Relaxed structures: Fm-3m PbS(110) on P4mm PbTiO3(100)

2 cells of PbS(110) on 3 of PbTiO3(100), with [1-10] along [001]; the film is strained by −1.7% and −1.7% in the plane and +1.6% along its normal. The learned potential PET-MAD placed the film on the substrate, for up to three pairs of terminations. DFT then relaxed up to 6 Å on each side of the interface, with the rest of the substrate held and the rest of the film rigid, and the same atoms of each slab alone.

The interface (45 O, 37 Pb, 22 S and 15 Ti atoms), relaxed in r2SCAN+rVV10:
119
Lattice="0 4.1329 0 -11.686 0 0 0 0 56" pbc="T T F"
O -9.741 2.581 7.343
O -5.845 2.581 7.343
O -1.95 2.581 7.343
Pb -11.676 3.959 7.354
Pb -7.781 3.959 7.354
Pb -3.886 3.959 7.354
O -9.745 0.439 9.203
O -5.849 0.439 9.203
O -1.954 0.439 9.203
Ti -9.734 2.214 9.19
Ti -5.839 2.214 9.19
Ti -1.944 2.214 9.19
O -7.793 2.579 9.222
O -3.898 2.579 9.222
O -0.002 2.579 9.222
O -9.742 2.558 11.195
O -5.847 2.558 11.195
O -1.951 2.558 11.195
Pb -11.678 4.118 11.218
Pb -7.783 4.118 11.218
Pb -3.887 4.118 11.218
O -9.738 0.443 13.128
O -5.843 0.443 13.128
O -1.948 0.443 13.128
Ti -9.738 2.231 13.128
Ti -5.843 2.231 13.128
Ti -1.948 2.231 13.128
O -7.791 2.542 13.128
O -3.895 2.542 13.128
O 0 2.542 13.128
Pb -7.791 0.016 15.076
Pb -3.895 0.016 15.076
Pb 0 0.016 15.076
O -9.738 2.542 15.076
O -5.843 2.542 15.076
O -1.948 2.542 15.076
O -9.738 0.443 17.024
O -5.843 0.443 17.024
O -1.948 0.443 17.024
Ti -9.738 2.231 17.024
Ti -5.843 2.231 17.024
Ti -1.948 2.231 17.024
O -7.791 2.542 17.024
O -3.895 2.542 17.024
O 0 2.542 17.024
Pb -7.791 0.016 18.971
Pb -3.895 0.016 18.971
Pb 0 0.016 18.971
O -9.738 2.542 18.971
O -5.843 2.542 18.971
O -1.948 2.542 18.971
O -5.848 0.447 20.882
O -9.744 0.46 20.931
O -1.942 0.461 20.931
Ti -9.751 2.235 20.919
Ti -5.83 2.215 20.866
Ti -1.949 2.231 20.918
O -7.801 2.544 20.929
O -3.885 2.538 20.903
O -0.004 2.557 20.915
O -5.819 2.524 22.798
Pb -7.827 0.041 22.884
O -1.93 2.542 22.909
O -9.787 2.553 22.896
Pb -11.683 0.015 22.95
Pb -3.842 0.056 22.975
Ti -5.861 2.195 24.593
O -7.758 2.485 24.695
O -5.837 0.439 24.76
O -9.775 0.469 24.816
O -1.947 0.479 24.814
Ti -9.633 2.239 24.816
Ti -1.988 2.239 24.819
O -3.933 2.506 24.781
O -0.026 2.553 24.99
Pb -11.516 0.233 26.792
S -9.466 2.507 27.321
S -2.279 2.531 27.471
Pb -4.925 2.635 27.46
Pb -8.609 0.462 29.227
S -5.345 0.522 29.263
Pb -2.372 0.501 29.623
S -11.288 0.454 29.754
S -8.348 2.529 31.547
Pb -11.243 2.535 31.673
Pb -5.495 2.542 31.689
S -2.575 2.537 31.692
S -11.315 0.466 33.781
Pb -8.393 0.466 33.781
S -5.472 0.466 33.781
Pb -2.55 0.466 33.781
Pb -11.315 2.533 35.916
S -8.393 2.533 35.916
Pb -5.472 2.533 35.916
S -2.55 2.533 35.916
S -11.315 0.466 38.051
Pb -8.393 0.466 38.051
S -5.472 0.466 38.051
Pb -2.55 0.466 38.051
Pb -11.315 2.533 40.186
S -8.393 2.533 40.186
Pb -5.472 2.533 40.186
S -2.55 2.533 40.186
S -11.315 0.466 42.321
Pb -8.393 0.466 42.321
S -5.472 0.466 42.321
Pb -2.55 0.466 42.321
S -8.396 2.534 44.338
S -2.553 2.534 44.338
Pb -11.312 2.534 44.37
Pb -5.469 2.534 44.37
Pb -8.389 0.467 46.697
Pb -2.545 0.467 46.697
S -11.328 0.469 46.77
S -5.485 0.469 46.77
Pb -11.165 2.535 48.649
S -8.49 2.532 48.57
Pb -5.322 2.535 48.649
S -2.647 2.532 48.57

The strained slab of Fm-3m PbS(110) alone (22 Pb and 22 S atoms), relaxed in r2SCAN+rVV10:
44
Lattice="0 4.1329 0 -11.686 0 0 0 0 34.56" pbc="T T F"
Pb -11.167 2.53 6.681
Pb -5.319 2.531 6.683
S -8.479 2.53 6.763
S -2.638 2.531 6.761
S -11.319 0.463 8.554
Pb -8.385 0.462 8.636
S -5.478 0.465 8.555
Pb -2.543 0.463 8.633
Pb -11.292 2.53 10.961
S -8.442 2.529 10.988
Pb -5.448 2.531 10.961
S -2.602 2.529 10.988
S -11.321 0.462 13.011
Pb -8.399 0.462 13.011
S -5.478 0.462 13.011
Pb -2.556 0.462 13.011
Pb -11.321 2.529 15.146
S -8.399 2.529 15.146
Pb -5.478 2.529 15.146
S -2.556 2.529 15.146
S -11.321 0.462 17.281
Pb -8.399 0.462 17.281
S -5.478 0.462 17.281
Pb -2.556 0.462 17.281
Pb -11.321 2.529 19.416
S -8.399 2.529 19.416
Pb -5.478 2.529 19.416
S -2.556 2.529 19.416
S -11.321 0.462 21.551
Pb -8.399 0.462 21.551
S -5.478 0.462 21.551
Pb -2.556 0.462 21.551
Pb -11.318 2.53 23.6
S -8.402 2.53 23.568
Pb -5.475 2.53 23.6
S -2.559 2.53 23.568
Pb -8.395 0.463 25.927
Pb -2.552 0.463 25.927
S -11.334 0.465 26
S -5.491 0.465 26
S -8.496 2.528 27.8
S -2.653 2.528 27.8
Pb -11.171 2.531 27.879
Pb -5.328 2.531 27.879

The interface (45 O, 37 Pb, 22 S and 15 Ti atoms), relaxed in r2SCAN+rVV10:
119
Lattice="0 4.1329 0 -11.686 0 0 0 0 56" pbc="T T F"
O -11.683 2.51 7.255
O -7.788 2.51 7.255
O -3.892 2.51 7.255
O -9.738 0.468 7.365
O -5.842 0.468 7.365
O -1.947 0.468 7.365
Ti -9.741 2.236 7.444
Ti -5.845 2.236 7.444
Ti -1.95 2.236 7.444
Pb -7.791 0.076 9.109
Pb -3.896 0.076 9.109
Pb 0 0.076 9.109
O -9.738 2.512 9.254
O -5.843 2.512 9.254
O -1.948 2.512 9.254
O -9.74 0.462 11.219
O -5.844 0.462 11.219
O -1.949 0.462 11.219
Ti -9.745 2.227 11.239
Ti -5.849 2.227 11.239
Ti -1.954 2.227 11.239
O -7.79 2.549 11.216
O -3.894 2.549 11.216
O 0.001 2.549 11.216
Pb -7.791 0.016 13.153
Pb -3.895 0.016 13.153
Pb 0 0.016 13.153
O -9.738 2.542 13.153
O -5.843 2.542 13.153
O -1.948 2.542 13.153
O -9.738 0.443 15.1
O -5.843 0.443 15.1
O -1.948 0.443 15.1
Ti -9.738 2.231 15.1
Ti -5.843 2.231 15.1
Ti -1.948 2.231 15.1
O -7.791 2.542 15.1
O -3.895 2.542 15.1
O 0 2.542 15.1
Pb -7.791 0.016 17.048
Pb -3.895 0.016 17.048
Pb 0 0.016 17.048
O -9.738 2.542 17.048
O -5.843 2.542 17.048
O -1.948 2.542 17.048
O -9.738 0.443 18.996
O -5.843 0.443 18.996
O -1.948 0.443 18.996
Ti -9.738 2.231 18.996
Ti -5.843 2.231 18.996
Ti -1.948 2.231 18.996
O -7.791 2.542 18.996
O -3.895 2.542 18.996
O 0 2.542 18.996
Pb -7.813 0.013 20.871
O -9.776 2.551 20.934
O -5.821 2.566 20.907
Pb -3.838 4.128 20.922
O -1.935 2.544 20.966
Pb -0.034 4.11 20.955
Ti -5.84 2.226 22.843
O -7.792 2.579 22.801
O -9.693 0.435 22.914
O -5.854 0.432 22.877
Ti -9.745 2.217 22.913
O -3.898 2.573 22.922
O -1.978 0.448 22.974
Ti -1.947 2.212 23.024
O 0.001 2.558 22.997
Pb -7.748 4.082 24.601
O -5.929 2.597 24.684
O -9.604 2.571 24.778
Pb -4.058 3.968 24.809
O -2.005 2.556 24.914
Pb -11.581 3.825 25.012
Pb -2.365 1.992 27.506
Pb -8.309 2.098 27.502
S -11.085 2.109 27.605
S -5.16 2.072 27.601
S -8.19 0.037 29.401
S -2.319 4.042 29.503
Pb -5.244 4.13 29.474
Pb -11.133 0.001 29.576
S -11.065 2.086 31.806
Pb -8.169 2.067 31.791
S -5.238 2.069 31.826
Pb -2.374 2.066 31.773
Pb -11.092 4.132 33.853
S -8.17 4.132 33.853
Pb -5.249 4.132 33.853
S -2.327 4.132 33.853
S -11.092 2.065 35.988
Pb -8.17 2.065 35.988
S -5.249 2.065 35.988
Pb -2.327 2.065 35.988
Pb -11.092 4.132 38.123
S -8.17 4.132 38.123
Pb -5.249 4.132 38.123
S -2.327 4.132 38.123
S -11.092 2.065 40.258
Pb -8.17 2.065 40.258
S -5.249 2.065 40.258
Pb -2.327 2.065 40.258
Pb -11.092 4.132 42.393
S -8.17 4.132 42.393
Pb -5.249 4.132 42.393
S -2.327 4.132 42.393
S -11.094 2.066 44.41
Pb -8.168 2.067 44.442
S -5.251 2.066 44.41
Pb -2.325 2.067 44.442
S -8.183 0.001 46.842
S -2.34 0.001 46.842
Pb -11.087 4.132 46.769
Pb -5.244 4.132 46.769
S -11.188 2.065 48.642
S -5.345 2.065 48.642
Pb -8.02 2.067 48.721
Pb -2.177 2.067 48.721
